Relaxed point defects in NaKS4Pb4Se4Bi2 (P2/m)

Each is one defect in a periodic cell, named by the atoms that it adds and removes. Nearby atoms may have rearranged, and its site needn't be the most stable one. Unless it was free, the lattice is the bulk crystal's, which may come from another functional.

One Pb vacancy (Bi8K4Na4Pb15S16Se16), relaxed in r2SCAN:
63
Lattice="7.2854 -8.4082 0.0055 7.2854 8.4082 0.0055 12.1527 0 14.7084" pbc="T T T"
K 10.913 -2.106 0.018
K 10.913 2.106 0.018
K 3.711 -1.998 0.13
K 3.711 1.998 0.13
S 1.963 0 1.764
S 9.603 -4.162 1.981
S 13.322 -2.239 1.958
S 6.144 -1.052 1.983
S 6.144 1.052 1.983
S 13.322 2.239 1.958
S 9.603 4.162 1.981
S 9.803 0 2.092
Pb 8.467 -6.377 3.353
Pb 8.396 -1.961 3.44
Pb 12.227 0 3.411
Pb 8.396 1.961 3.44
Pb 8.467 6.377 3.353
Pb 11.954 -4.12 3.503
Pb 11.954 4.12 3.503
Se 10.993 -2.198 5.529
Se 10.993 2.198 5.529
Se 10.937 -6.343 5.714
Se 14.576 -4.212 5.701
Se 7.325 0 5.719
Se 14.614 0 5.722
Se 14.576 4.212 5.701
Se 10.937 6.343 5.714
Bi 9.748 -4.28 7.3
Bi 9.748 4.28 7.3
Bi 13.354 -6.287 7.357
Bi 13.383 -2.106 7.356
Bi 9.616 0 7.438
Bi 17.031 0 7.397
Bi 13.383 2.106 7.356
Bi 13.354 6.287 7.357
Se 15.827 -6.354 9.045
Se 12.175 -4.203 9.042
Se 12.172 0 9.045
Se 12.175 4.203 9.042
Se 15.827 6.354 9.045
Se 15.777 -2.134 9.058
Se 19.459 0 9.083
Se 15.777 2.134 9.058
Pb 18.264 -6.297 11.293
Pb 18.251 -2.117 11.273
Pb 14.592 0 11.321
Pb 21.881 0 11.316
Pb 18.251 2.117 11.273
Pb 18.264 6.297 11.293
Pb 14.618 -4.189 11.365
Pb 14.618 4.189 11.365
S 17.072 0 12.685
S 24.373 0 12.748
S 17.089 -4.194 12.791
S 13.372 -2.111 12.792
S 20.618 -2.12 12.795
S 13.372 2.111 12.792
S 20.618 2.12 12.795
S 17.089 4.194 12.791
Na 19.522 0 14.403
Na 19.549 -4.366 14.601
Na 19.549 4.366 14.601
Na 26.635 0 14.659
